Relaxed crystal structures

RaO (P63/mmc), relaxed in r2SCAN:
{"group": "P6_3/mmc", "cell": {"a": 4.689, "c": 5.761}, "sites": [["Ra", "2c", "1/3", "2/3", 0.25], ["O", "2d", "1/3", "2/3", 0.75]]}

PbO (P63mc), relaxed in r2SCAN:
{"group": "P6_3mc", "cell": {"a": 3.7, "c": 7.273}, "sites": [["Pb", "2b", "1/3", "2/3", 0], ["O", "2b", "1/3", "2/3", 0.363]]}

RbAu (P63/mmc), relaxed in r2SCAN:
{"group": "P6_3/mmc", "cell": {"a": 5.933, "c": 6.914}, "sites": [["Rb", "2c", "1/3", "2/3", 0.25], ["Au", "2d", "1/3", "2/3", 0.75]]}
